Relaxed structures: P41212 SiO2(100) on Pnnm In4Se3(010)

3 cells of SiO2(100) on 2 of In4Se3(010), with [011] along [001]; the film is strained by +2.9% and −3.5% in the plane and −0.1% along its normal. The learned potential PET-MAD placed the film on the substrate, for up to three pairs of terminations. DFT then relaxed up to 6 Å on each side of the interface, with the rest of the substrate held and the rest of the film rigid, and the same atoms of each slab alone.

The strained slab of P41212 SiO2(100) alone (96 O and 48 Si atoms), relaxed in r2SCAN+rVV10:
144
Lattice="8.1703 0 0 0 12.3722 0 0 0 32" pbc="T T F"
O 0.941 2.487 6.881
O 3.735 2.839 6.865
O 3.672 6.616 6.877
O 6.465 6.962 6.865
O 6.39 10.717 6.886
O 1.01 11.083 6.865
Si 2.294 2.229 7.529
Si 5.077 3.272 7.52
Si 5.022 6.355 7.528
Si 7.807 7.391 7.523
Si 7.744 10.469 7.534
Si 2.352 11.518 7.52
O 2.803 0.623 7.629
O 5.529 4.748 7.631
O 0.091 8.865 7.642
O 6.109 2.243 8.119
O 0.665 6.358 8.122
O 3.385 10.491 8.12
O 2.495 2.694 9.117
O 5.222 6.821 9.117
O 7.945 10.944 9.119
Si 6.865 2.391 9.579
O 8.102 3.406 9.614
Si 1.421 6.512 9.581
O 2.658 7.527 9.613
Si 4.142 10.639 9.579
O 5.38 11.653 9.613
O 7.341 0.944 10.07
Si 1.48 3.501 10.074
O 1.897 5.066 10.074
Si 4.205 7.627 10.073
O 4.618 9.192 10.07
Si 6.927 11.751 10.074
O 5.678 3.017 10.488
O 0.233 7.141 10.489
O 2.956 11.266 10.489
O 1.611 2.959 11.593
O 4.337 7.085 11.592
O 7.059 11.209 11.593
Si 5.204 3.075 12.028
Si 7.927 7.199 12.028
Si 2.48 11.323 12.028
O 4.015 2.025 12.264
O 6.738 6.149 12.264
O 1.291 10.273 12.264
O 1.975 0.457 12.373
O 4.699 4.581 12.373
O 7.422 8.705 12.373
Si 2.444 1.995 12.58
Si 5.168 6.119 12.58
Si 7.891 10.243 12.58
O 6.433 2.588 12.951
O 0.986 6.712 12.951
O 3.71 10.836 12.951
O 2.217 2.49 14.099
O 4.941 6.614 14.099
O 7.664 10.738 14.099
Si 6.854 2.456 14.501
Si 1.407 6.58 14.501
Si 4.131 10.704 14.501
O 8.042 3.509 14.738
O 2.595 7.633 14.738
O 5.319 11.757 14.738
O 7.359 0.95 14.847
O 1.912 5.074 14.847
O 4.635 9.198 14.847
Si 1.442 3.536 15.056
Si 4.165 7.66 15.056
Si 6.889 11.784 15.056
O 5.625 2.943 15.425
O 0.178 7.067 15.425
O 2.901 11.191 15.425
O 1.665 3.042 16.576
O 4.389 7.166 16.576
O 7.112 11.29 16.576
Si 5.204 3.075 16.975
Si 7.927 7.199 16.975
Si 2.48 11.323 16.975
O 4.015 2.025 17.211
O 6.738 6.149 17.211
O 1.291 10.273 17.211
O 1.975 0.457 17.32
O 4.699 4.581 17.32
O 7.422 8.705 17.32
Si 2.444 1.995 17.528
Si 5.168 6.119 17.528
Si 7.891 10.243 17.528
O 6.433 2.588 17.899
O 0.986 6.712 17.899
O 3.71 10.836 17.899
O 2.217 2.49 19.047
O 4.941 6.614 19.047
O 7.664 10.738 19.047
Si 6.854 2.456 19.449
Si 1.407 6.58 19.449
Si 4.131 10.704 19.449
O 8.042 3.509 19.685
O 2.595 7.633 19.685
O 5.319 11.757 19.685
O 7.359 0.95 19.795
O 1.912 5.074 19.795
O 4.635 9.198 19.795
Si 1.442 3.536 20.004
Si 4.165 7.66 20.004
Si 6.889 11.784 20.004
O 5.625 2.943 20.372
O 0.178 7.067 20.372
O 2.901 11.191 20.372
O 1.7 3.1 21.539
O 4.423 7.224 21.539
O 7.147 11.348 21.539
Si 5.225 3.118 21.927
Si 7.948 7.242 21.927
Si 2.501 11.366 21.927
O 1.928 0.498 22.123
O 4.652 4.622 22.123
O 7.375 8.746 22.123
O 4.034 2.065 22.247
O 6.758 6.189 22.247
O 1.311 10.313 22.247
Si 2.449 1.981 22.438
Si 5.172 6.105 22.438
Si 7.895 10.229 22.438
O 6.506 2.821 22.861
O 1.059 6.945 22.861
O 3.783 11.069 22.861
O 1.966 2.372 23.961
O 4.69 6.496 23.961
O 7.413 10.62 23.961
O 7.079 0.875 24.462
Si 6.434 2.463 24.49
Si 1.06 3.552 24.469
O 1.632 4.999 24.462
Si 0.987 6.587 24.49
Si 3.783 7.676 24.469
O 4.355 9.123 24.462
Si 3.71 10.711 24.49
Si 6.507 11.8 24.469
O 7.819 3.248 25.057
O 2.372 7.372 25.057
O 5.095 11.496 25.057
O 5.104 2.672 25.199
O 7.827 6.796 25.199
O 2.38 10.92 25.199

The interface (48 In, 96 O, 36 Se and 48 Si atoms), relaxed in r2SCAN+rVV10:
228
Lattice="8.1703 0 0 0 12.3722 0 0 0 60.48" pbc="T T F"
Se 4.082 8.149 7.29
Se 8.167 8.149 7.29
In 4.083 11.017 7.657
In 8.169 11.017 7.657
In 2.038 7.889 8.919
In 6.123 7.889 8.919
Se 2.042 10.443 9.963
Se 6.128 10.443 9.963
In 2.05 6.507 11.331
In 6.135 6.507 11.331
Se 2.051 1.744 11.815
Se 6.136 1.744 11.815
In -0.001 10.434 11.792
In 4.084 10.434 11.792
Se 0.005 7.881 12.578
Se 4.09 7.881 12.578
In 2.04 4.151 12.864
In 6.125 4.151 12.864
In 0.011 0.523 13.112
In 4.096 0.523 13.112
Se 0 4.319 14.618
Se 4.085 4.319 14.618
In 2.043 7.49 14.975
In 6.128 7.49 14.975
Se 2.043 10.444 14.983
Se 6.128 10.444 14.983
In 0 1.779 15.58
In 4.085 1.779 15.58
In 0 10.593 16.654
In 4.085 10.593 16.654
Se 2.043 1.928 17.251
Se 6.128 1.928 17.251
In 2.043 4.882 17.259
In 6.128 4.882 17.259
Se 0 8.053 17.616
Se 4.085 8.053 17.616
In 0 12.056 19.007
In 4.085 12.056 19.007
In 2.043 8.176 19.373
In 6.128 8.176 19.373
Se 0 4.465 19.646
Se 4.085 4.465 19.646
Se 2.043 10.651 20.31
Se 6.128 10.651 20.31
In 0 1.99 20.583
In 4.085 1.99 20.583
In 2.043 5.87 20.949
In 6.128 5.87 20.949
Se 2.043 1.867 22.341
Se 6.128 1.867 22.341
Se 0 8.114 22.705
Se 4.085 8.114 22.705
In 0 11.068 22.697
In 4.085 11.068 22.697
In 2.043 4.407 23.303
In 6.128 4.407 23.303
In 2.043 7.965 24.376
In 6.128 7.965 24.376
In 0 1.304 24.981
In 4.085 1.304 24.981
Se 0 4.258 24.974
Se 4.085 4.258 24.974
Se 2.043 10.506 25.338
Se 6.128 10.506 25.338
In 2.089 6.757 26.873
In 6.122 6.766 26.853
In 0.004 10.328 27.08
In 4.086 10.363 27.093
Se 2.051 1.775 27.36
Se 6.059 1.649 27.45
In 6.063 4.266 28.027
In 2.024 4.318 28.231
Se 0.008 7.95 28.174
Se 4.105 7.984 28.191
In 0.036 0.338 28.594
In 3.971 0.339 28.659
Se 8.056 4.227 29.804
Se 4.192 3.929 29.91
In 8.151 1.758 30.991
In 3.385 0.846 31.376
In 4.815 4.874 32.18
In 0.785 5.492 32.19
Se 6.027 0.406 32.343
O 2.181 11.791 32.407
Se 1.879 2.696 32.53
O 4.987 6.985 32.562
O 6.938 4.291 32.746
O 3.131 8.585 33.758
Si 4.442 7.545 33.927
Si 1.676 11.926 33.887
O 0.322 0.351 34.217
Si 7.008 3.916 34.306
Si 6.953 0.785 34.374
O 1.294 10.384 34.51
O 6.801 2.356 34.694
Si 4.338 4.841 34.686
Si 1.939 8.982 34.675
O 5.464 8.452 34.823
O 2.834 0.116 34.885
O 3.83 6.382 34.914
O 0.269 4.37 34.953
O 5.904 4.781 35.135
O 3.549 3.895 35.712
O 6.402 12.36 35.675
O 1.452 8.077 35.852
Si 3.171 0.107 36.449
Si 5.946 8.446 36.36
Si 0.521 4.265 36.541
O 7.174 7.393 36.49
O 4.274 11.334 36.745
O 6.47 9.926 36.785
O 1.502 3.05 36.935
Si 5.883 11.438 36.883
O 3.692 1.558 36.957
Si 3.109 3.064 37.002
O 1.039 5.737 37.024
Si 0.528 7.259 36.955
O 7.333 3.866 37.3
O 4.727 7.964 37.312
O 1.866 12.028 37.28
O 6.189 12.069 38.344
O 3.472 3.783 38.397
O 0.69 7.954 38.391
Si 6.953 3.732 38.845
Si 4.23 7.856 38.845
Si 1.506 11.98 38.845
O 0.317 0.659 39.08
O 5.764 4.783 39.08
O 3.04 8.907 39.08
O 6.448 2.227 39.19
O 3.725 6.351 39.19
O 1.001 10.475 39.19
Si 6.917 0.688 39.397
Si 4.193 4.812 39.397
Si 1.47 8.936 39.397
O 2.736 0.096 39.768
O 0.012 4.22 39.768
O 5.459 8.344 39.768
O 6.69 0.193 40.916
O 3.967 4.317 40.916
O 1.243 8.441 40.916
Si 3.157 0.228 41.318
Si 0.433 4.352 41.318
Si 5.88 8.476 41.318
O 1.621 3.299 41.555
O 7.068 7.423 41.555
O 4.345 11.547 41.555
O 3.661 1.733 41.664
O 0.938 5.857 41.664
O 6.384 9.982 41.664
Si 3.191 3.271 41.873
Si 0.468 7.395 41.873
Si 5.915 11.519 41.873
O 7.374 3.864 42.242
O 4.65 7.989 42.242
O 1.927 12.113 42.242
O 3.414 3.766 43.393
O 0.691 7.89 43.393
O 6.138 12.014 43.393
Si 6.953 3.732 43.792
Si 4.23 7.856 43.792
Si 1.506 11.98 43.792
O 0.317 0.659 44.028
O 5.764 4.783 44.028
O 3.04 8.907 44.028
O 6.448 2.227 44.137
O 3.725 6.351 44.137
O 1.001 10.475 44.137
Si 6.917 0.688 44.345
Si 4.193 4.812 44.345
Si 1.47 8.936 44.345
O 2.736 0.096 44.716
O 0.012 4.22 44.716
O 5.459 8.344 44.716
O 6.69 0.193 45.864
O 3.967 4.317 45.864
O 1.243 8.441 45.864
Si 3.157 0.228 46.266
Si 0.433 4.352 46.266
Si 5.88 8.476 46.266
O 1.621 3.299 46.502
O 7.068 7.423 46.502
O 4.345 11.547 46.502
O 3.661 1.733 46.612
O 0.938 5.857 46.612
O 6.384 9.982 46.612
Si 3.191 3.271 46.821
Si 0.468 7.395 46.821
Si 5.915 11.519 46.821
O 7.374 3.864 47.189
O 4.65 7.989 47.189
O 1.927 12.113 47.189
O 3.622 3.625 48.309
O 0.898 7.749 48.309
O 6.345 11.873 48.309
Si 7.192 3.604 48.8
Si 4.469 7.729 48.8
Si 1.746 11.853 48.8
O 6.842 2.047 48.944
O 4.118 6.171 48.944
O 1.395 10.295 48.944
Si 7.02 0.519 49.34
Si 4.296 4.643 49.34
Si 1.573 8.767 49.34
O 0.447 0.234 49.473
O 0.444 3.962 49.529
O 5.893 4.358 49.473
O 5.89 8.086 49.529
O 3.17 8.482 49.473
O 3.167 12.21 49.529
O 5.921 0.276 50.596
O 3.198 4.4 50.596
O 0.474 8.524 50.596
Si 4.136 0.302 50.757
Si 1.412 4.427 50.757
Si 6.859 8.551 50.757
O 3.665 1.778 51.11
O 0.942 5.902 51.11
O 6.389 10.026 51.11
O 1.582 3.273 51.87
O 7.029 7.397 51.87
O 4.305 11.522 51.87
Si 3.239 3.092 52.011
Si 0.515 7.216 52.011
Si 5.962 11.34 52.011
O 4.095 3.5 53.183
O 1.372 7.624 53.183
O 6.819 11.748 53.183

The strained slab of P41212 SiO2(100) alone (96 O and 48 Si atoms), relaxed in r2SCAN+rVV10:
144
Lattice="8.1703 0 0 0 12.3722 0 0 0 34.56" pbc="T T F"
O 2.125 11.774 6.882
O 5.201 7.61 6.951
O 5.397 4.309 8.165
Si 4.472 7.856 8.254
O 3.022 8.773 8.283
Si 1.683 12.034 8.301
O 0.277 0.631 8.52
O 3.882 6.506 9.087
Si 1.884 9.206 9.228
O 1.226 10.625 9.214
Si 6.53 3.982 9.292
Si 4.48 5.072 9.348
O 2.65 0.406 9.414
O 8.107 4.324 9.434
Si 7.286 0.97 9.47
O 6.503 2.321 9.466
O 5.287 8.69 9.457
O 3.396 4.1 10.057
O 5.752 4.925 10.402
O 1.403 8.241 10.382
O 6.824 12.289 10.52
Si 3.147 0.301 10.917
Si 5.847 8.492 10.92
Si 0.458 4.338 10.986
O 7.131 7.506 10.987
O 4.346 11.585 11.051
O 1.495 3.142 11.287
O 3.714 1.749 11.399
Si 3.101 3.25 11.398
O 0.957 5.824 11.392
Si 0.487 7.376 11.434
O 6.344 9.925 11.533
Si 5.861 11.445 11.547
O 7.403 3.801 11.883
O 4.676 7.904 11.868
O 1.946 12.122 11.862
O 3.442 3.915 12.836
O 0.688 7.969 12.922
O 6.056 12.09 13.002
Si 6.938 3.749 13.401
Si 4.215 7.873 13.401
Si 1.491 11.997 13.401
O 0.302 0.676 13.637
O 5.749 4.8 13.637
O 3.026 8.924 13.637
O 6.433 2.243 13.746
O 3.71 6.367 13.746
O 0.987 10.491 13.746
Si 6.902 0.705 13.954
Si 4.178 4.829 13.954
Si 1.455 8.953 13.954
O 2.721 0.113 14.325
O 8.168 4.237 14.325
O 5.444 8.361 14.325
O 6.675 0.21 15.473
O 3.952 4.334 15.473
O 1.228 8.458 15.473
Si 3.142 0.244 15.875
Si 0.419 4.368 15.875
Si 5.865 8.492 15.875
O 1.606 3.315 16.112
O 7.053 7.439 16.112
O 4.33 11.564 16.112
O 3.646 1.75 16.221
O 0.923 5.874 16.221
O 6.37 9.998 16.221
Si 3.176 3.288 16.43
Si 0.453 7.412 16.43
Si 5.9 11.536 16.43
O 7.359 3.881 16.799
O 4.636 8.005 16.799
O 1.912 12.129 16.799
O 3.4 3.782 17.95
O 0.676 7.906 17.95
O 6.123 12.03 17.95
Si 6.938 3.749 18.349
Si 4.215 7.873 18.349
Si 1.491 11.997 18.349
O 0.302 0.676 18.585
O 5.749 4.8 18.585
O 3.026 8.924 18.585
O 6.433 2.243 18.694
O 3.71 6.367 18.694
O 0.987 10.491 18.694
Si 6.902 0.705 18.901
Si 4.178 4.829 18.901
Si 1.455 8.953 18.901
O 2.721 0.113 19.272
O 8.168 4.237 19.272
O 5.444 8.361 19.272
O 6.675 0.21 20.42
O 3.952 4.334 20.42
O 1.228 8.458 20.42
Si 3.142 0.244 20.822
Si 0.419 4.368 20.822
Si 5.865 8.492 20.822
O 1.606 3.315 21.059
O 7.053 7.439 21.059
O 4.33 11.564 21.059
O 3.646 1.75 21.168
O 0.923 5.874 21.168
O 6.37 9.998 21.168
Si 3.176 3.288 21.378
Si 0.453 7.412 21.378
Si 5.9 11.536 21.378
O 7.359 3.881 21.746
O 4.636 8.005 21.746
O 1.912 12.129 21.746
O 3.607 3.642 22.866
O 0.883 7.766 22.866
O 6.33 11.89 22.866
Si 7.178 3.621 23.357
Si 4.454 7.745 23.357
Si 1.731 11.869 23.357
O 6.827 2.063 23.501
O 4.103 6.187 23.501
O 1.38 10.311 23.501
Si 7.005 0.536 23.897
Si 4.282 4.66 23.897
Si 1.558 8.784 23.897
O 0.432 0.25 24.029
O 5.879 4.374 24.029
O 3.155 8.498 24.029
O 0.429 3.978 24.086
O 5.875 8.102 24.086
O 3.152 12.226 24.086
O 5.906 0.292 25.153
O 3.183 4.416 25.153
O 0.46 8.54 25.153
Si 4.121 0.319 25.314
Si 1.397 4.443 25.314
Si 6.844 8.567 25.314
O 3.651 1.795 25.667
O 0.927 5.919 25.667
O 6.374 10.043 25.667
O 1.567 3.29 26.427
O 7.014 7.414 26.427
O 4.29 11.538 26.427
Si 3.224 3.108 26.568
Si 0.5 7.232 26.568
Si 5.947 11.356 26.568
O 4.08 3.516 27.74
O 1.357 7.64 27.74
O 6.804 11.764 27.74
